Relaxed point defects in MgTeZnSe (P3m1)

Each is one defect in a periodic cell, named by the atoms that it adds and removes. Nearby atoms may have rearranged, and its site needn't be the most stable one. Unless it was free, the lattice is the bulk crystal's, which may come from another functional.

One Se vacancy (Mg12Se11Te12Zn12, charge +2), relaxed in r2SCAN+rVV10:
47
Lattice="8.5213 0 -6.9454 -4.2607 7.3797 -6.9454 4.2607 7.3797 6.9454" pbc="T T T"
Zn 4.229 4.923 -10.174
Zn 2.083 8.579 -10.187
Se 4.173 4.88 -7.725
Se 2.066 8.55 -7.731
Mg 2.074 6.114 -6.908
Mg 6.373 5.523 -6.76
Mg 3.71 10.145 -6.757
Te 4.249 2.468 -4.148
Te 8.46 2.495 -4.125
Te -2.118 6.08 -4.133
Te 2.157 6.14 -4.132
Te 6.386 6.153 -4.125
Te 8.535 9.828 -4.116
Te 0.08 9.884 -4.142
Te 4.276 9.857 -4.121
Te 6.379 13.515 -4.131
Zn -2.115 8.617 -3.942
Zn 6.399 8.613 -3.255
Zn 2.134 1.233 -3.219
Zn 0.061 4.893 -3.242
Zn 4.264 4.902 -3.186
Zn 8.556 4.965 -3.23
Zn 2.171 8.571 -3.23
Zn 10.689 8.622 -3.177
Zn 4.254 12.326 -3.174
Zn 0.01 12.362 -3.247
Se 2.116 1.222 -0.75
Se 0.055 4.891 -0.784
Se 8.516 4.991 -0.779
Se 2.178 8.554 -0.781
Se 6.377 8.604 -0.819
Se -0.029 12.358 -0.788
Se 4.283 4.905 -0.742
Se 10.633 8.637 -0.735
Se 4.223 12.268 -0.734
Mg 0.001 2.433 -0.019
Mg 4.225 2.453 -0.036
Mg 2.162 6.118 0.035
Mg 6.37 6.199 -0.008
Mg 10.638 6.192 0.033
Mg 4.298 9.811 -0.009
Mg 8.466 9.796 -0.006
Mg 2.128 13.543 -0.025
Mg 0.531 10.142 0.191
Te 2.137 6.182 2.815
Te 6.41 6.162 2.795
Te 4.269 9.828 2.792

One Se vacancy (Mg12Se11Te12Zn12, charge -2), relaxed in r2SCAN+rVV10:
47
Lattice="8.5213 0 -6.9454 -4.2607 7.3797 -6.9454 4.2607 7.3797 6.9454" pbc="T T T"
Zn 4.282 4.868 -10.231
Zn 2.224 8.63 -10.104
Zn 6.625 8.21 -9.348
Se 4.288 4.961 -7.746
Se 2.315 8.709 -7.63
Mg 6.476 6.391 -7.362
Mg 7.788 9.847 -7.06
Mg 2.182 6.228 -6.953
Mg 4.778 9.985 -7.031
Mg 0.091 9.83 -6.888
Mg 8.593 2.385 -6.791
Te -2.125 6.055 -4.26
Te 6.393 6.197 -4.344
Te 4.32 2.454 -4.154
Te 8.495 9.781 -4.167
Te 6.399 13.54 -4.163
Te 2.109 6.167 -4.12
Te -0.136 9.737 -4.051
Te 4.206 9.813 -4.135
Te 8.723 2.342 -3.951
Zn 8.484 4.902 -3.31
Zn 4.302 4.957 -3.296
Zn -0.026 12.242 -3.251
Zn 2.178 1.206 -3.235
Zn -0.024 4.862 -3.237
Zn 6.358 8.607 -3.209
Zn 10.642 8.602 -3.205
Zn 4.306 12.26 -3.236
Zn 2.069 8.662 -3.127
Se 2.205 1.222 -0.769
Se 0.011 4.81 -0.759
Se 4.235 4.925 -0.798
Se 8.404 5.073 -0.842
Se -0.016 12.337 -0.803
Se 4.318 12.321 -0.769
Se 10.675 8.631 -0.724
Se 1.844 8.686 -0.675
Se 6.294 8.685 -0.737
Mg 10.608 6.121 -0.058
Mg 2.076 6.188 -0.08
Mg 2.138 13.489 -0.079
Mg 6.313 6.223 -0.009
Mg 4.076 9.853 -0.042
Mg 8.513 9.875 -0.047
Te 2.131 6.148 2.75
Te 6.397 6.107 2.797
Te 4.285 9.781 2.783

One Se vacancy (Mg12Se11Te12Zn12, charge -1, atomic moments summing to 0.3 μB), relaxed in r2SCAN+rVV10:
47
Lattice="8.5213 0 -6.9454 -4.2607 7.3797 -6.9454 4.2607 7.3797 6.9454" pbc="T T T"
Zn 4.267 4.881 -10.237
Zn 2.192 8.628 -10.108
Zn 6.482 8.411 -9.331
Se 4.267 4.943 -7.754
Se 2.267 8.674 -7.633
Mg 6.439 6.352 -7.326
Mg 8.032 9.774 -7.143
Mg 4.621 9.903 -7.106
Mg 4.249 2.486 -6.974
Mg 2.152 6.183 -6.963
Mg 0.052 9.823 -6.861
Mg 8.573 2.417 -6.813
Te 6.388 6.181 -4.343
Te 4.251 9.824 -4.206
Te 8.487 9.803 -4.242
Te 6.386 13.548 -4.159
Te 4.298 2.442 -4.146
Te 2.117 6.147 -4.137
Te -2.118 6.164 -4.115
Te -0.136 9.744 -3.999
Te 8.69 2.361 -3.949
Zn 4.299 4.939 -3.289
Zn 8.49 4.924 -3.312
Zn 2.155 1.208 -3.206
Zn -0.012 4.871 -3.218
Zn 2.112 8.64 -3.206
Zn 6.38 8.593 -3.241
Zn 10.635 8.623 -3.249
Zn -0.017 12.254 -3.205
Zn 4.277 12.271 -3.245
Se 4.264 4.901 -0.794
Se 8.468 5.017 -0.834
Se 6.333 8.647 -0.773
Se 10.669 8.659 -0.762
Se 4.273 12.308 -0.772
Se 2.174 1.211 -0.738
Se 0.019 4.858 -0.742
Se 1.943 8.658 -0.738
Se -0.028 12.308 -0.747
Mg 2.126 6.173 -0.061
Mg 6.353 6.183 -0.01
Mg 10.62 6.178 -0.046
Mg 4.147 9.84 -0.04
Mg 2.126 13.497 0.026
Te 6.377 6.12 2.803
Te 2.144 6.153 2.768
Te 4.28 9.804 2.779

One Se vacancy (Mg12Se11Te12Zn12, charge -3, atomic moments summing to 0.3 μB), loosely relaxed in r2SCAN+rVV10:
47
Lattice="8.5213 0 -6.9454 -4.2607 7.3797 -6.9454 4.2607 7.3797 6.9454" pbc="T T T"
Zn 4.295 4.856 -10.23
Zn 2.256 8.627 -10.141
Zn 6.765 8.313 -9.226
Se 4.242 4.858 -7.749
Se 2.271 8.689 -7.679
Mg 6.235 6.564 -7.237
Mg 7.857 9.87 -7.159
Mg -2.103 6.161 -6.979
Mg 2.209 6.223 -6.97
Mg 4.864 9.664 -7.036
Mg 0.092 9.863 -6.956
Mg 6.354 13.424 -7.011
Mg 8.551 2.458 -6.811
Te 6.419 6.166 -4.255
Te 4.325 2.459 -4.153
Te -2.137 6.126 -4.221
Te -0.056 9.8 -4.167
Te 8.493 9.781 -4.209
Te 6.405 13.527 -4.173
Te 2.092 6.17 -4.129
Te 4.227 9.82 -4.132
Te 8.749 2.341 -3.985
Zn 4.289 4.971 -3.295
Zn 0.006 12.261 -3.279
Zn 2.165 1.236 -3.239
Zn 8.488 4.848 -3.23
Zn -0.063 4.904 -3.198
Zn 6.365 8.607 -3.212
Zn 10.624 8.604 -3.209
Zn 2.081 8.676 -3.155
Zn 4.294 12.265 -3.234
Se 2.168 1.269 -0.777
Se 8.433 4.904 -0.768
Se 4.185 4.958 -0.807
Se 4.315 12.338 -0.763
Se 0.04 12.378 -0.827
Se -0.121 4.905 -0.726
Se 6.301 8.634 -0.733
Se 10.672 8.579 -0.723
Se 1.895 8.69 -0.694
Mg 2.007 6.195 -0.068
Mg 6.345 6.154 -0.05
Mg 8.506 9.805 -0.041
Mg 4.107 9.859 -0.048
Te 2.117 6.141 2.77
Te 6.414 6.149 2.774
Te 4.266 9.816 2.79

One Te vacancy (Mg12Se12Te11Zn12, charge +2), relaxed in r2SCAN+rVV10:
47
Lattice="8.5213 0 -6.9454 -4.2607 7.3797 -6.9454 4.2607 7.3797 6.9454" pbc="T T T"
Zn 4.269 4.902 -10.093
Zn 1.658 8.34 -9.988
Se 4.242 4.922 -7.668
Se 2.108 8.594 -7.672
Se 6.386 8.607 -7.687
Mg 4.247 9.843 -7.001
Mg 2.111 6.12 -6.913
Mg 6.364 6.134 -6.949
Mg 8.529 9.839 -6.919
Mg 6.395 13.526 -6.943
Te 4.275 2.515 -4.18
Te -2.164 6.126 -4.178
Te 6.337 6.164 -4.153
Te 4.265 9.854 -4.195
Te 2.141 6.173 -4.119
Te 8.502 9.843 -4.124
Te 0.029 9.902 -4.146
Te 6.421 13.499 -4.146
Zn 2.205 1.198 -3.22
Zn 0.012 4.99 -3.217
Zn 2.17 8.64 -3.218
Zn 6.359 8.642 -3.202
Zn 10.583 8.564 -3.222
Zn 4.267 12.271 -3.205
Zn 4.242 4.936 -3.15
Zn 8.523 5.492 -3.064
Zn 0.035 12.324 -3.122
Zn -1.635 8.339 -3.049
Mg -0.008 2.452 -1.023
Se 8.506 4.934 -0.751
Se 2.122 8.626 -0.759
Se 10.605 8.581 -0.75
Se 4.262 12.279 -0.751
Se 2.167 1.212 -0.749
Se 4.259 4.921 -0.726
Se -0.019 4.954 -0.743
Se 6.356 8.606 -0.748
Se -0.014 12.291 -0.704
Mg 2.129 6.166 -0.064
Mg 8.489 9.836 -0.058
Mg 2.134 13.51 -0.054
Mg 4.246 2.483 0.005
Mg 6.366 6.166 0.024
Mg 4.243 9.836 0.007
Te 2.191 6.118 2.759
Te 6.405 6.138 2.822
Te 4.262 9.836 2.889

One Te vacancy (Mg12Se12Te11Zn12, charge -2), loosely relaxed in r2SCAN+rVV10:
47
Lattice="8.5213 0 -6.9454 -4.2607 7.3797 -6.9454 4.2607 7.3797 6.9454" pbc="T T T"
Zn 5.538 8.867 -11.204
Zn 4.235 4.921 -10.241
Se 6.307 8.634 -7.879
Se 4.268 4.889 -7.729
Se 2.237 8.672 -7.746
Mg 2.166 6.199 -7.02
Mg 6.377 6.224 -7.019
Mg 0.097 9.841 -6.954
Mg 8.397 9.777 -6.991
Mg 4.32 2.451 -6.916
Mg -2.095 6.109 -6.914
Mg 4.329 9.851 -6.856
Mg 6.439 13.533 -6.821
Mg 8.66 2.287 -6.631
Te 2.057 6.129 -4.161
Te 6.382 6.182 -4.168
Te -0.174 9.782 -4.168
Te 4.465 2.454 -4.123
Te -2.121 6.152 -4.121
Te 8.529 9.79 -4.142
Te 6.465 13.745 -4.056
Te 4.198 9.866 -4.049
Zn 2.278 1.22 -3.261
Zn 4.232 4.938 -3.297
Zn 4.375 12.38 -3.262
Zn -0.049 4.827 -3.168
Zn 10.651 8.474 -3.202
Zn 1.985 8.606 -3.217
Zn 6.368 8.613 -3.201
Zn -0.06 12.229 -3.229
Zn 7.151 2.326 -3.129
Zn 8.25 4.502 -3.078
Se 2.234 1.189 -0.806
Se 4.244 4.936 -0.787
Se 4.297 12.282 -0.766
Se -0.029 4.772 -0.667
Se 2.076 8.555 -0.726
Se 6.409 8.61 -0.723
Se 10.737 8.602 -0.722
Se 0.014 12.272 -0.744
Se 8.547 4.968 -0.607
Mg 6.378 6.141 0.024
Mg 4.238 9.817 -0.015
Mg 2.08 6.077 0.062
Te 6.37 6.111 2.828
Te 4.302 9.734 2.81
Te 1.946 5.947 2.892

One Te vacancy (Mg12Se12Te11Zn12, charge -1, atomic moments summing to 0.5 μB), relaxed in r2SCAN+rVV10:
47
Lattice="8.5213 0 -6.9454 -4.2607 7.3797 -6.9454 4.2607 7.3797 6.9454" pbc="T T T"
Zn 5.777 8.757 -10.491
Zn 4.212 4.915 -10.24
Se 6.286 8.636 -7.887
Se 2.245 8.685 -7.809
Se 4.241 4.89 -7.741
Mg 2.165 6.226 -7.008
Mg 6.355 6.182 -7.035
Mg 8.423 9.808 -7.018
Mg 0.096 9.858 -6.991
Mg 4.281 2.461 -6.886
Mg 6.391 13.519 -6.887
Mg 4.283 9.862 -6.84
Mg 8.589 2.338 -6.681
Te 2.067 6.151 -4.157
Te 6.378 6.151 -4.195
Te -0.186 9.809 -4.177
Te 8.511 9.799 -4.17
Te 4.484 2.446 -4.091
Te -2.133 6.139 -4.125
Te 4.214 9.891 -4.054
Te 6.477 13.783 -4.102
Zn 7.272 1.968 -3.317
Zn 4.232 4.935 -3.286
Zn 2.256 1.243 -3.216
Zn 8.248 4.436 -3.2
Zn -0.023 4.835 -3.167
Zn 10.636 8.495 -3.21
Zn 1.995 8.625 -3.224
Zn 6.374 8.594 -3.213
Zn -0.051 12.27 -3.241
Zn 4.374 12.416 -3.241
Se 4.24 4.951 -0.786
Se -0.002 12.291 -0.76
Se 4.297 12.312 -0.759
Se 2.18 1.221 -0.725
Se -0.021 4.799 -0.665
Se 8.514 4.916 -0.724
Se 2.078 8.583 -0.742
Se 6.402 8.61 -0.74
Se 10.701 8.613 -0.714
Mg 6.383 6.143 0.001
Mg 4.244 9.834 -0.023
Mg 2.151 13.494 0.018
Mg 2.095 6.113 0.057
Te 6.384 6.14 2.821
Te 4.293 9.748 2.812
Te 1.954 5.97 2.873

One Te vacancy (Mg12Se12Te11Zn12, charge -3, atomic moments summing to 0.4 μB), loosely relaxed in r2SCAN+rVV10:
47
Lattice="8.5213 0 -6.9454 -4.2607 7.3797 -6.9454 4.2607 7.3797 6.9454" pbc="T T T"
Zn 5.233 8.831 -11.245
Zn 4.276 4.951 -10.229
Zn 3.058 9.337 -10.048
Se 4.265 4.909 -7.714
Se 6.346 8.624 -7.731
Se 2.18 8.67 -7.622
Mg 2.157 6.204 -6.973
Mg 6.379 6.223 -6.951
Mg 4.338 2.464 -6.907
Mg -2.121 6.164 -6.915
Mg 0.036 9.84 -6.883
Mg 8.423 9.807 -6.947
Mg 4.32 9.854 -6.856
Mg 6.412 13.541 -6.843
Mg 8.679 2.389 -6.673
Te 4.538 2.456 -4.122
Te 2.088 6.148 -4.138
Te -2.106 6.191 -4.132
Te 6.393 6.171 -4.128
Te -0.259 9.766 -4.108
Te 8.538 9.818 -4.114
Te 6.463 13.73 -4.054
Te 4.204 9.874 -4.039
Zn 2.338 1.226 -3.32
Zn 8.231 4.273 -3.25
Zn 4.251 4.924 -3.276
Zn -0.079 12.235 -3.257
Zn 4.365 12.385 -3.258
Zn -0.041 4.856 -3.204
Zn 10.677 8.479 -3.213
Zn 1.956 8.649 -3.235
Zn 6.37 8.614 -3.202
Se 2.224 1.212 -0.873
Se 4.239 4.932 -0.766
Se 0.01 12.295 -0.754
Se 4.281 12.311 -0.755
Se -0.029 4.843 -0.72
Se 8.56 4.936 -0.68
Se 2.09 8.591 -0.731
Se 6.421 8.614 -0.715
Se 10.745 8.619 -0.739
Mg 6.414 6.115 -0.016
Mg 4.249 9.839 -0.02
Mg 2.085 6.113 0.06
Te 6.368 6.103 2.793
Te 4.329 9.749 2.796
Te 1.947 5.989 2.864

One Mg vacancy (Mg11Se12Te12Zn12, charge -2), relaxed in r2SCAN+rVV10:
47
Lattice="8.5213 0 -6.9454 -4.2607 7.3797 -6.9454 4.2607 7.3797 6.9454" pbc="T T T"
Zn 4.284 4.933 -10.178
Zn 2.233 8.673 -10.179
Zn 6.308 8.651 -10.173
Se 4.255 4.91 -7.706
Se 2.111 8.606 -7.697
Se 6.384 8.594 -7.691
Mg 2.126 6.141 -6.96
Mg 6.464 6.097 -6.994
Mg -2.138 6.237 -6.984
Mg 4.25 9.833 -6.988
Te 8.537 2.464 -4.286
Te 4.268 9.847 -4.158
Te 4.269 2.442 -4.142
Te 2.126 6.147 -4.142
Te 6.414 6.142 -4.143
Te -2.1 6.158 -4.145
Te -0.009 9.838 -4.148
Te 8.551 9.836 -4.146
Te 6.4 13.544 -4.143
Zn 8.552 4.822 -3.229
Zn 4.275 4.906 -3.228
Zn 2.127 8.619 -3.232
Zn 6.41 8.609 -3.233
Zn 0.01 12.305 -3.23
Zn 4.272 12.316 -3.22
Zn 2.141 1.257 -3.095
Zn 0 4.916 -3.095
Zn 10.679 8.6 -3.092
Se 4.248 4.914 -0.757
Se 2.129 8.603 -0.763
Se 6.375 8.615 -0.764
Se -0.008 12.3 -0.758
Se 4.243 12.288 -0.754
Se 2.037 1.27 -0.705
Se -0.003 4.825 -0.706
Se 8.517 4.919 -0.747
Se 10.71 8.649 -0.704
Mg 4.17 2.408 -0.049
Mg 2.043 6.105 -0.037
Mg 6.378 6.147 -0.015
Mg 10.64 6.235 -0.046
Mg -0.006 9.84 -0.016
Mg 4.25 9.835 0.036
Mg 8.582 9.786 -0.037
Te 2.134 6.163 2.804
Te 6.401 6.178 2.8
Te 4.267 9.842 2.815

One Mg vacancy (Mg11Se12Te12Zn12, charge -1, atomic moments summing to 0.7 μB), relaxed in r2SCAN+rVV10:
47
Lattice="8.5213 0 -6.9454 -4.2607 7.3797 -6.9454 4.2607 7.3797 6.9454" pbc="T T T"
Zn 4.27 4.925 -10.17
Zn 6.286 8.638 -10.165
Zn 2.206 8.655 -10.158
Se 4.262 4.918 -7.706
Se 2.124 8.617 -7.694
Se 6.389 8.6 -7.696
Mg 2.133 6.145 -6.968
Mg 6.468 6.103 -7.009
Mg -2.126 6.24 -6.987
Mg 4.265 9.843 -6.981
Te 8.527 2.474 -4.318
Te 6.417 6.137 -4.154
Te -0.019 9.841 -4.153
Te 4.266 9.843 -4.155
Te 8.554 9.833 -4.151
Te 6.405 13.552 -4.155
Te 4.267 2.443 -4.145
Te 2.12 6.132 -4.142
Te -2.11 6.156 -4.149
Zn 8.522 4.809 -3.203
Zn 4.263 4.907 -3.213
Zn 2.112 8.606 -3.222
Zn 6.403 8.599 -3.225
Zn -0.01 12.298 -3.215
Zn 4.265 12.309 -3.216
Zn 2.117 1.225 -3.068
Zn -0.03 4.912 -3.079
Zn 10.652 8.59 -3.076
Se 4.259 4.92 -0.755
Se 2.134 8.601 -0.763
Se 6.396 8.621 -0.765
Se 0.006 12.305 -0.757
Se 4.252 12.297 -0.758
Se 2.036 1.283 -0.691
Se 0.001 4.813 -0.698
Se 8.535 4.93 -0.741
Se 10.744 8.669 -0.701
Mg 4.182 2.42 -0.054
Mg 2.054 6.106 -0.054
Mg 10.665 6.242 -0.056
Mg 8.596 9.802 -0.053
Mg 6.389 6.154 -0.028
Mg 0.001 9.844 -0.027
Mg 4.259 9.838 0.011
Te 2.126 6.161 2.796
Te 6.399 6.174 2.792
Te 4.276 9.835 2.809

One Zn vacancy (Mg12Se12Te12Zn11, charge -2), relaxed in r2SCAN+rVV10:
47
Lattice="8.5213 0 -6.9454 -4.2607 7.3797 -6.9454 4.2607 7.3797 6.9454" pbc="T T T"
Zn 4.371 4.973 -10.212
Zn 2.217 8.68 -10.205
Se 4.255 4.912 -7.712
Se 2.109 8.622 -7.712
Se 6.377 8.599 -7.706
Mg 2.135 6.164 -6.959
Mg 6.384 6.218 -6.972
Mg 4.311 9.786 -6.973
Mg 8.438 9.802 -6.982
Mg 6.387 13.497 -6.959
Mg 8.505 2.466 -6.841
Mg -2.153 6.138 -6.837
Mg -0.002 9.831 -6.841
Te 8.658 2.379 -4.094
Te 4.26 2.459 -4.146
Te 6.398 6.145 -4.134
Te 2.123 6.168 -4.142
Te -2.12 6.313 -4.094
Te -0.128 9.766 -4.094
Te 4.264 9.849 -4.133
Te 8.543 9.859 -4.142
Te 6.404 13.54 -4.14
Zn 8.514 4.813 -3.269
Zn -0.088 4.963 -3.268
Zn 2.058 8.69 -3.266
Zn 0.029 12.196 -3.267
Zn 2.132 1.233 -3.191
Zn 4.253 4.93 -3.23
Zn 6.412 8.619 -3.24
Zn 10.657 8.59 -3.231
Zn 4.274 12.312 -3.217
Se -0.027 4.897 -0.771
Se 4.235 4.909 -0.757
Se 8.504 4.903 -0.768
Se 2.113 8.611 -0.765
Se 6.379 8.604 -0.757
Se 10.649 8.593 -0.758
Se 0.007 12.292 -0.771
Se 2.116 1.225 -0.747
Se 4.247 12.307 -0.747
Mg 2.09 6.148 -0.017
Mg 6.381 6.129 -0.015
Mg 4.235 9.838 -0.011
Mg 8.52 9.841 -0.012
Te 2.138 6.131 2.799
Te 6.394 6.158 2.797
Te 4.266 9.841 2.801

One Zn vacancy (Mg12Se12Te12Zn11, charge -1, atomic moments summing to 0.6 μB), relaxed in r2SCAN+rVV10:
47
Lattice="8.5213 0 -6.9454 -4.2607 7.3797 -6.9454 4.2607 7.3797 6.9454" pbc="T T T"
Zn 4.365 4.998 -10.175
Zn 2.238 8.663 -10.184
Se 4.273 4.929 -7.7
Se 2.132 8.626 -7.708
Se 6.397 8.615 -7.743
Mg 2.145 6.164 -6.964
Mg 6.399 6.24 -6.966
Mg -0.025 9.813 -6.951
Mg 4.336 9.797 -6.979
Mg 8.506 2.477 -6.865
Mg -2.137 6.137 -6.859
Mg 8.436 9.803 -6.94
Te 4.289 2.429 -4.149
Te 8.704 2.401 -4.105
Te 2.124 6.136 -4.146
Te 6.395 6.151 -4.133
Te -2.085 6.344 -4.103
Te -0.118 9.775 -4.139
Te 4.211 9.849 -4.134
Te 8.521 9.888 -4.114
Te 6.419 13.545 -4.147
Zn 8.502 4.834 -3.253
Zn -0.085 4.939 -3.257
Zn 2.126 1.205 -3.211
Zn 4.261 4.906 -3.23
Zn 2.043 8.598 -3.212
Zn 6.376 8.618 -3.213
Zn 10.651 8.611 -3.22
Zn -0.049 12.236 -3.208
Zn 4.274 12.307 -3.207
Se 2.098 1.21 -0.77
Se -0.029 4.906 -0.773
Se 4.235 4.906 -0.76
Se 8.512 4.905 -0.763
Se 10.653 8.603 -0.756
Se 4.26 12.31 -0.752
Se 2.101 8.612 -0.747
Se 6.379 8.607 -0.742
Se 0.007 12.285 -0.748
Mg 2.09 6.141 -0.022
Mg 6.384 6.127 -0.032
Mg 10.647 6.132 -0.027
Mg 4.237 9.842 -0.015
Mg 8.526 9.848 -0.021
Te 6.374 6.103 2.793
Te 2.115 6.152 2.799
Te 4.267 9.837 2.792

One interstitial Se atom (Mg12Se13Te12Zn12, charge -2), loosely relaxed in r2SCAN+rVV10:
49
Lattice="8.5213 0 -6.9454 -4.2607 7.3797 -6.9454 4.2607 7.3797 6.9454" pbc="T T T"
Zn 4.281 4.988 -9.89
Zn 2.183 8.561 -9.896
Zn 6.336 8.59 -9.892
Se 4.269 7.385 -8.43
Se 4.245 4.37 -7.506
Se 1.638 8.862 -7.51
Se 6.863 8.888 -7.505
Mg 2.349 6.274 -7.137
Mg 6.168 6.279 -7.126
Mg 4.25 9.584 -7.129
Mg 8.327 2.536 -6.958
Mg -1.976 6.263 -6.958
Mg 6.405 13.331 -6.961
Te 6.373 6.131 -4.253
Te 2.135 6.18 -4.255
Te 4.294 9.819 -4.256
Te 8.497 2.461 -4.184
Te -2.112 6.174 -4.184
Te 6.407 13.5 -4.181
Te 4.289 2.382 -4.086
Te -0.075 9.862 -4.081
Te 8.588 9.908 -4.084
Zn 4.228 4.904 -3.321
Zn 8.492 4.905 -3.284
Zn 0.016 4.97 -3.279
Zn 6.439 8.584 -3.328
Zn 2.143 8.651 -3.322
Zn 4.298 12.264 -3.283
Zn 2.12 1.243 -3.231
Zn 10.658 8.595 -3.229
Zn 0.025 12.316 -3.234
Se 1.912 1.296 -0.785
Se 8.5 4.781 -0.815
Se -0.119 4.993 -0.81
Se 4.085 5.019 -0.841
Se 6.359 8.399 -0.849
Se 10.67 8.399 -0.781
Se 2.311 8.687 -0.841
Se 4.372 12.349 -0.814
Se 0.159 12.436 -0.784
Mg 6.336 5.964 -0.067
Mg 1.992 6.269 -0.062
Mg 4.43 9.886 -0.062
Mg 3.859 2.67 0.094
Mg 8.5 9.389 0.09
Mg 0.39 10.063 0.09
Te 2.124 6.15 2.756
Te 6.409 6.145 2.752
Te 4.266 9.859 2.757

One interstitial Se atom (Mg12Se13Te12Zn12, charge -1, atomic moments summing to 0.6 μB), loosely relaxed in r2SCAN+rVV10:
49
Lattice="8.5213 0 -6.9454 -4.2607 7.3797 -6.9454 4.2607 7.3797 6.9454" pbc="T T T"
Zn 4.272 4.919 -10.017
Zn 2.115 8.562 -9.99
Zn 6.465 8.624 -10.037
Se 4.192 7.134 -8.312
Se 4.277 4.448 -7.554
Se 1.722 8.901 -7.588
Se 6.76 8.874 -7.615
Mg 6.289 6.287 -7.072
Mg 4.249 9.606 -7.085
Mg 2.174 6.291 -7.041
Mg 6.384 13.373 -6.968
Mg 8.377 2.5 -6.912
Mg -2.017 6.257 -6.94
Te 6.401 6.13 -4.235
Te 2.123 6.179 -4.217
Te 4.3 9.815 -4.239
Te 6.391 13.503 -4.181
Te 4.27 2.431 -4.122
Te 8.518 2.407 -4.102
Te -2.101 6.164 -4.15
Te 0.002 9.888 -4.142
Te 8.574 9.862 -4.139
Zn 4.251 4.943 -3.315
Zn 2.167 8.638 -3.289
Zn 6.432 8.582 -3.311
Zn 4.279 12.269 -3.284
Zn 2.128 1.248 -3.224
Zn 0.024 4.93 -3.243
Zn 8.498 4.886 -3.243
Zn 10.659 8.584 -3.237
Zn 0.027 12.331 -3.23
Se 1.974 1.302 -0.77
Se 8.494 4.794 -0.785
Se -0.078 4.955 -0.778
Se 4.116 5.065 -0.848
Se 10.679 8.441 -0.782
Se 6.356 8.454 -0.84
Se 2.256 8.685 -0.821
Se 4.316 12.336 -0.813
Se 0.121 12.444 -0.782
Mg 6.352 6.015 -0.053
Mg 3.926 2.711 0.04
Mg 2.012 6.264 -0.039
Mg 4.382 9.88 -0.043
Mg 0.299 10.055 0.034
Mg 8.51 9.412 0.071
Te 2.118 6.129 2.771
Te 6.408 6.164 2.76
Te 4.264 9.843 2.768

One interstitial Te atom (Mg12Se12Te13Zn12, charge -2), loosely relaxed in r2SCAN+rVV10:
49
Lattice="8.5213 0 -6.9454 -4.2607 7.3797 -6.9454 4.2607 7.3797 6.9454" pbc="T T T"
Zn 4.29 4.932 -10.231
Zn 2.116 8.655 -10.184
Zn 6.407 8.606 -9.904
Se 4.343 4.964 -7.769
Se 1.885 8.705 -7.75
Se 5.84 8.884 -7.492
Mg 6.514 6.236 -7.055
Mg 4.447 2.513 -7.012
Mg 2.292 6.304 -6.983
Mg 6.327 13.358 -7.012
Mg 8.505 1.99 -6.852
Mg 3.812 10.079 -6.848
Te 4.264 2.495 -4.206
Te -2.132 6.128 -4.225
Te 2.17 6.195 -4.232
Te 6.4 6.204 -4.223
Te -0.029 9.895 -4.236
Te 8.546 9.853 -4.214
Te 6.406 13.559 -4.204
Te 8.542 2.407 -4.091
Te 4.192 9.901 -4.081
Zn 8.489 4.922 -3.312
Zn 4.268 4.983 -3.311
Zn 10.701 8.623 -3.322
Zn 6.392 8.677 -3.303
Zn -0.018 12.309 -3.301
Zn 2.141 1.24 -3.233
Zn 4.292 12.352 -3.235
Zn 0.024 4.961 -2.97
Zn 2.117 8.639 -2.942
Te 0.021 7.426 -1.484
Se 10.623 8.404 -0.853
Se 2.148 1.025 -0.796
Se 4.171 5.003 -0.841
Se 8.341 5.041 -0.839
Se 6.593 8.702 -0.835
Se -0.026 12.208 -0.832
Se 4.431 12.475 -0.796
Se -0.025 4.342 -0.555
Se 2.668 8.929 -0.53
Mg 2.007 6.247 -0.093
Mg 6.255 6.294 -0.061
Mg -0.002 9.717 -0.08
Mg 4.044 2.56 -0.038
Mg 2.15 13.339 -0.037
Mg 4.704 10.117 0.087
Te 2.11 6.162 2.732
Te 6.39 6.177 2.75
Te 4.333 9.919 2.85

Se in place of one Mg atom (Mg11Se13Te12Zn12, charge +2), loosely relaxed in r2SCAN+rVV10:
48
Lattice="8.5213 0 -6.9454 -4.2607 7.3797 -6.9454 4.2607 7.3797 6.9454" pbc="T T T"
Zn 2.026 8.532 -10.19
Zn 4.256 4.902 -10.139
Se 2.137 8.61 -7.752
Se 6.365 8.629 -7.751
Se 4.232 4.924 -7.696
Mg 6.313 6.185 -6.957
Mg 6.375 13.431 -6.952
Se 8.534 2.446 -6.852
Mg 4.181 2.504 -6.913
Mg 2.117 6.159 -6.939
Mg 4.247 9.829 -6.912
Mg 8.505 9.818 -6.934
Te 6.372 6.178 -4.174
Te 0.043 9.86 -4.165
Te 6.405 13.502 -4.167
Te 4.242 2.489 -4.117
Te 8.539 2.459 -4.14
Te -2.129 6.121 -4.113
Te 2.144 6.158 -4.126
Te 4.263 9.847 -4.122
Te 8.518 9.833 -4.123
Zn 2.1 1.23 -3.294
Zn 0.035 4.896 -3.279
Zn 10.671 8.634 -3.275
Zn 4.277 4.951 -3.197
Zn 8.507 5.061 -3.246
Zn -1.984 8.557 -3.239
Zn 2.146 8.605 -3.199
Zn 6.392 8.622 -3.197
Zn 0.042 12.291 -3.187
Zn 4.277 12.303 -3.196
Se 2.144 1.2 -0.76
Se 4.272 4.932 -0.754
Se 8.492 4.882 -0.809
Se 0.016 4.965 -0.769
Se 2.103 8.602 -0.753
Se 6.388 8.59 -0.75
Se 10.599 8.578 -0.767
Se -0.008 12.269 -0.745
Se 4.262 12.312 -0.749
Mg 4.251 9.837 -0.063
Mg 4.326 2.51 0.001
Mg 6.396 6.146 0.008
Mg 2.209 6.185 0.041
Mg 2.112 13.427 0.045
Te 2.175 6.15 2.834
Te 6.41 6.144 2.823
Te 4.26 9.842 2.77
